Relaxed surfaces of CuNi4O5 (C2/m)

Miller indices refer to the conventional cell with roughly a = 9.8 Å, b = 2.9 Å, c = 7.3 Å, beta = 116.8°. A slab's termination, or an adsorbate's site, needn't be the most stable one. Unless it was free, the lattice is the bulk crystal's, which may come from another functional.

A (101) slab (10 Cu, 40 Ni and 50 O atoms), relaxed in r2SCAN+U with the first 20 atoms held:
100
Lattice="2.9222 0 0 0 29.2132 0 0 0 23.0141" pbc="T T F"
O 0 11.707 11.39
O 0 26.313 11.39
O 0 0.035 11.527
Cu 1.461 1.447 11.507
O 0 2.858 11.487
Ni 1.461 4.377 11.534
Ni 1.461 7.27 11.506
O 0 8.75 11.507
Ni 1.461 10.23 11.508
Ni 1.461 13.123 11.48
O 0 14.642 11.527
Cu 1.461 16.053 11.507
O 0 17.465 11.487
Ni 1.461 18.983 11.534
Ni 1.461 21.876 11.506
O 0 23.357 11.507
Ni 1.461 24.837 11.508
Ni 1.461 27.73 11.48
O 0 5.793 11.624
O 0 20.4 11.624
O 0 5.861 7.027
O 0 20.467 7.027
Cu 1.461 10.196 7.146
Cu 1.461 24.803 7.146
Ni 1.461 1.456 7.22
O 0 2.942 7.242
Ni 1.461 4.415 7.214
Ni 1.461 7.271 7.223
O 0 11.608 7.239
O 0 14.561 7.222
Ni 1.461 16.063 7.22
O 0 17.549 7.242
Ni 1.461 19.022 7.214
Ni 1.461 21.878 7.223
O 0 26.214 7.239
O 0 29.168 7.222
O 0 8.793 7.267
Ni 1.461 13.119 7.277
O 0 23.4 7.267
Ni 1.461 27.725 7.277
O 1.461 1.471 9.229
O 1.461 16.077 9.229
Ni 0 0.008 9.323
Ni 0 2.907 9.319
Cu 0 5.833 9.334
O 1.461 7.235 9.326
Ni 0 11.634 9.341
O 1.461 13.155 9.343
Ni 0 14.615 9.323
Ni 0 17.514 9.319
Cu 0 20.44 9.334
O 1.461 21.841 9.326
Ni 0 26.24 9.341
O 1.461 27.761 9.343
O 1.461 4.425 9.361
Ni 0 8.774 9.37
O 1.461 19.032 9.361
Ni 0 23.381 9.37
O 1.461 10.18 9.482
O 1.461 24.787 9.482
O 1.461 7.32 13.533
O 1.461 21.927 13.533
Ni 0 8.726 13.644
Ni 0 23.333 13.644
Ni 0 2.885 13.691
O 1.461 4.345 13.671
Ni 0 5.866 13.673
O 1.461 10.265 13.689
Cu 0 11.666 13.68
O 1.461 13.075 13.653
Ni 0 14.592 13.695
Ni 0 17.492 13.691
O 1.461 18.952 13.671
Ni 0 20.473 13.673
O 1.461 24.872 13.689
Cu 0 26.273 13.68
O 1.461 27.682 13.653
Ni 0 29.199 13.695
O 1.461 1.423 13.785
O 1.461 16.029 13.785
Ni 1.461 4.381 15.738
O 0 8.707 15.747
Ni 1.461 18.988 15.738
O 0 23.314 15.747
Ni 1.461 1.437 15.794
O 0 2.939 15.792
O 0 5.892 15.775
Ni 1.461 10.229 15.791
Ni 1.461 13.085 15.8
O 0 14.558 15.772
Ni 1.461 16.044 15.794
O 0 17.546 15.792
O 0 20.499 15.775
Ni 1.461 24.835 15.791
Ni 1.461 27.691 15.8
O 0 29.164 15.772
Cu 1.461 7.304 15.868
Cu 1.461 21.91 15.868
O 0 11.639 15.987
O 0 26.246 15.987

A (31-2) slab (10 Cu, 40 Ni and 50 O atoms), relaxed in r2SCAN+U:
100
Lattice="6.5667 0 0 -0.3789 13.5905 0 0 0 22.4738" pbc="T T F"
Cu 5.149 4.06 6.982
Cu 4.96 10.856 6.982
O 1.957 0.69 7.061
Ni 3.92 1.335 7.132
O 5.844 2.057 7.08
Ni 1.245 2.701 7.111
O 3.236 3.396 7.141
O 0.496 4.717 7.086
Ni 2.478 5.43 7.13
O 4.457 6.031 7.057
Ni -0.179 6.769 7.113
O 1.767 7.485 7.061
Ni 3.73 8.131 7.132
O 5.655 8.853 7.08
Ni 1.055 9.496 7.111
O 3.046 10.192 7.141
O 0.307 11.512 7.086
Ni 2.289 12.225 7.13
O 4.267 12.827 7.057
Ni -0.368 13.564 7.113
O 6.563 0.007 9.14
O 3.977 1.202 9.143
O 1.272 2.728 9.14
O 2.403 5.531 9.133
Ni 4.432 6.044 9.149
O 6.373 6.802 9.14
O 3.788 7.997 9.143
O 1.083 9.523 9.14
O 2.213 12.326 9.133
Ni 4.242 12.839 9.149
Ni 1.963 0.676 9.157
Ni 5.851 2.03 9.154
Cu 3.21 3.389 9.157
Ni 0.5 4.75 9.165
Ni 1.773 7.472 9.157
Ni 5.661 8.825 9.154
Cu 3.02 10.184 9.157
Ni 0.311 11.545 9.165
O 5.108 4.012 9.284
O 4.919 10.807 9.284
O 1.997 0.569 11.246
Ni 3.912 1.311 11.187
Cu 1.24 2.699 11.237
O 3.115 3.361 11.198
O 0.483 4.828 11.227
Ni 2.463 5.415 11.223
O 4.429 6.097 11.237
O 1.808 7.365 11.246
Ni 3.722 8.106 11.187
Cu 1.051 9.494 11.237
O 2.926 10.156 11.198
O 0.294 11.624 11.227
Ni 2.273 12.21 11.223
O 4.239 12.892 11.237
O 5.932 2.037 11.276
Ni 5.135 4.087 11.287
Ni -0.172 6.778 11.251
O 5.742 8.832 11.276
Ni 4.946 10.882 11.287
Ni -0.361 13.573 11.251
O 3.939 1.386 13.19
O 3.749 8.181 13.19
Ni 1.98 0.648 13.309
Cu 5.838 2.009 13.317
O 1.208 2.67 13.334
Ni 3.197 3.368 13.32
O 5.07 4.196 13.33
Ni 0.518 4.721 13.317
O 2.484 5.391 13.334
Ni 4.426 6.149 13.325
O -0.112 6.662 13.341
Ni 1.79 7.443 13.309
Cu 5.648 8.804 13.317
O 1.019 9.466 13.334
Ni 3.007 10.163 13.32
O 4.881 10.991 13.33
Ni 0.328 11.517 13.317
O 2.295 12.186 13.334
Ni 4.237 12.944 13.325
O -0.301 13.458 13.341
O 5.812 2.001 15.333
Ni 5.127 4.062 15.342
Ni -0.187 6.763 15.344
O 5.622 8.797 15.333
Ni 4.938 10.858 15.342
Ni -0.377 13.558 15.344
O 1.984 0.681 15.388
Ni 1.236 2.697 15.362
O 3.203 3.34 15.394
O 0.524 4.708 15.413
Ni 2.47 5.424 15.36
O 4.401 6.162 15.417
O 1.795 7.476 15.388
Ni 1.046 9.492 15.362
O 3.013 10.136 15.394
O 0.334 11.503 15.413
Ni 2.28 12.219 15.36
O 4.211 12.957 15.417
Cu 3.898 1.337 15.491
Cu 3.708 8.133 15.491
